Relaxed structures: P42/mnm NiF2(100) on Fm-3m Mg2Si(110)

2 cells of NiF2(100) on 1 of Mg2Si(110), with [010] along [1-10]; the film is strained by +3.4% and −3.2% in the plane and +0.5% along its normal. The learned potential PET-MAD placed the film on the substrate, for up to three pairs of terminations. DFT then relaxed up to 6 Å on each side of the interface, with the rest of the substrate held and the rest of the film rigid, and the same atoms of each slab alone.

The interface (32 F, 20 Mg, 16 Ni and 10 Si atoms), relaxed in r2SCAN+rVV10:
78
Lattice="4.4702 0 0 0 6.3218 0 0 0 53.76" pbc="T T F"
Si 2.233 3.16 6.923
Mg 4.47 1.705 7.038
Mg 4.47 4.61 7.043
Si 0.001 0.001 9.14
Mg 2.236 1.607 9.161
Mg 2.237 4.716 9.162
Mg 0 1.58 11.413
Si 2.235 3.161 11.413
Mg 0 4.741 11.413
Si 0 0 13.649
Mg 2.235 1.58 13.649
Mg 2.235 4.741 13.649
Mg 0 1.58 15.884
Si 2.235 3.161 15.884
Mg 0 4.741 15.884
Si 0 0 18.119
Mg 2.235 1.58 18.119
Mg 2.235 4.741 18.119
Mg 0 1.58 20.354
Si 2.235 3.161 20.354
Mg 0 4.741 20.354
Si 4.454 0 22.588
Mg 2.218 1.574 22.6
Mg 2.218 4.746 22.6
Mg 4.428 1.584 24.845
Si 2.196 3.16 24.846
Mg 4.428 4.737 24.845
Si 4.445 0 27.049
Mg 2.184 1.482 26.976
Mg 2.184 4.84 26.976
F 2.446 1.783 28.848
F 2.445 4.542 28.849
Ni 3.528 0.002 29.418
Ni 3.51 3.162 29.75
F 0.002 1.567 30.389
F 0.002 4.759 30.389
F 2.23 0.002 31.06
F 2.209 3.162 31.183
Ni 1.261 1.558 31.927
Ni 1.262 4.768 31.927
F 0.326 0.001 32.788
F 0.312 3.163 32.776
F 2.558 1.576 33.404
F 2.559 4.75 33.403
Ni 3.474 0.002 34.257
Ni 3.474 3.163 34.257
F 4.352 1.583 35.166
F 4.352 4.744 35.166
F 2.115 0.009 35.668
F 2.115 3.17 35.668
Ni 1.239 1.587 36.578
Ni 1.239 4.748 36.578
F 0.362 0.005 37.487
F 0.362 3.166 37.487
F 2.596 1.58 37.99
F 2.596 4.741 37.99
Ni 3.474 0.002 38.9
Ni 3.474 3.163 38.9
F 4.352 1.583 39.809
F 4.352 4.744 39.809
F 2.115 0.009 40.312
F 2.115 3.17 40.312
Ni 1.239 1.587 41.221
Ni 1.239 4.748 41.221
F 0.348 0.005 42.101
F 0.348 3.166 42.101
F 2.574 1.588 42.646
F 2.574 4.749 42.646
Ni 3.477 0.007 43.523
Ni 3.477 3.168 43.523
F 4.404 1.587 44.384
F 4.404 4.748 44.384
F 2.228 0.007 45.022
F 2.228 3.168 45.022
Ni 1.172 1.586 45.87
Ni 1.172 4.747 45.87
F 0.569 0.004 46.806
F 0.569 3.165 46.806

The strained slab of P42/mnm NiF2(100) alone (32 F and 16 Ni atoms), relaxed in r2SCAN+rVV10:
48
Lattice="4.4702 0 0 0 6.3218 0 0 0 32" pbc="T T F"
F 2.735 1.582 6.953
F 2.735 4.742 6.954
Ni 3.428 0.001 7.86
Ni 3.43 3.162 7.861
F 4.418 1.581 8.707
F 4.42 4.743 8.705
F 2.156 0.003 9.341
F 2.156 3.163 9.339
Ni 1.229 1.583 10.194
Ni 1.229 4.743 10.193
F 0.322 0.002 11.07
F 0.321 3.163 11.07
F 2.557 1.582 11.641
F 2.558 4.742 11.639
Ni 3.452 0.001 12.518
Ni 3.452 3.162 12.518
F 4.33 1.581 13.427
F 4.33 4.742 13.427
F 2.093 0.007 13.929
F 2.093 3.168 13.929
Ni 1.217 1.585 14.838
Ni 1.217 4.746 14.838
F 0.34 0.004 15.747
F 0.34 3.164 15.747
F 2.574 1.579 16.251
F 2.574 4.74 16.251
Ni 3.452 0.001 17.16
Ni 3.452 3.162 17.16
F 4.33 1.581 18.07
F 4.33 4.742 18.07
F 2.093 0.007 18.572
F 2.093 3.168 18.572
Ni 1.217 1.585 19.481
Ni 1.217 4.746 19.481
F 0.326 0.004 20.361
F 0.326 3.165 20.361
F 2.552 1.587 20.906
F 2.552 4.748 20.906
Ni 3.455 0.006 21.783
Ni 3.455 3.167 21.783
F 4.382 1.586 22.645
F 4.382 4.747 22.645
F 2.206 0.006 23.282
F 2.206 3.167 23.282
Ni 1.15 1.585 24.13
Ni 1.15 4.746 24.13
F 0.547 0.003 25.066
F 0.547 3.164 25.066
